Relaxed point defects in VHg2In5Rb8Te16 (P-42m)

Each is one defect in a periodic cell, named by the atoms that it adds and removes. Nearby atoms may have rearranged, and its site needn't be the most stable one. Unless it was free, the lattice is the bulk crystal's, which may come from another functional.

One interstitial Cu atom (CuHg4In10Rb16Te32V2, net moment 1 μB), relaxed in r2SCAN+rVV10 with the lattice free:
65
Lattice="-8.8209 -8.82 0.0002 -8.8007 8.7998 0.0058 0.0354 26.4249 -14.6814" pbc="T T T"
In -13.165 21.991 -14.67
Rb -13.109 26.373 -14.661
Rb -8.726 30.753 -14.66
Te -7.323 19.015 -13.186
Te -1.368 24.968 -13.186
Te -10.101 24.941 -13.065
Te -7.297 27.744 -13.061
Te -11.657 20.484 -12.823
Te -2.912 20.558 -12.815
Te -14.676 23.501 -12.82
Te -5.865 23.51 -12.789
Cu -7.616 25.269 -11.969
Rb -8.783 13.23 -10.977
Rb -13.095 17.614 -10.985
Hg -8.789 17.613 -11.044
Rb -4.41 17.61 -10.977
Rb -8.787 21.922 -10.985
In -13.168 21.994 -10.972
Hg -9.305 26.923 -11.019
In -4.375 22.022 -10.889
Te -16.089 16.095 -9.345
Te -5.909 11.669 -9.172
Te -2.842 14.737 -9.173
Te -7.262 16.087 -9.219
Te -10.296 19.123 -9.195
Te -11.653 14.728 -9.117
Te -5.902 20.48 -9.117
Te -10.473 10.48 -8.921
In -8.761 8.769 -7.391
In -4.376 13.203 -7.355
Rb -17.57 13.211 -7.349
In -13.196 13.202 -7.291
Rb -8.738 13.259 -7.301
Rb -13.205 17.576 -7.349
In -8.775 17.602 -7.338
Rb -4.432 17.565 -7.301
Te -2.836 11.664 -5.553
Te -5.921 5.929 -5.484
Te -10.284 7.258 -5.512
Te -16.074 10.305 -5.507
Te -7.25 10.291 -5.511
Te -11.656 11.663 -5.491
Te -5.894 14.722 -5.516
Te -10.298 16.08 -5.506
Rb -8.792 4.337 -3.689
In -13.176 4.363 -3.734
In -4.386 4.394 -3.687
Rb -13.201 8.785 -3.684
Hg -8.781 8.787 -3.671
Rb -4.329 8.798 -3.689
Rb -8.778 13.208 -3.684
Hg -8.742 -0.071 -3.648
Te -14.703 2.858 -1.879
Te -11.671 5.889 -1.879
Te -5.886 2.872 -1.84
Te -2.864 5.893 -1.838
Te -7.291 -1.521 -1.611
Te -10.222 1.408 -1.578
Te -1.404 1.411 -1.534
Te -7.339 7.345 -1.524
V -8.755 -0.058 -0.09
In -13.191 4.377 -0.07
Rb -8.799 -4.423 0.002
Rb -4.392 -0.013 0.003
V -8.77 8.776 -0.015
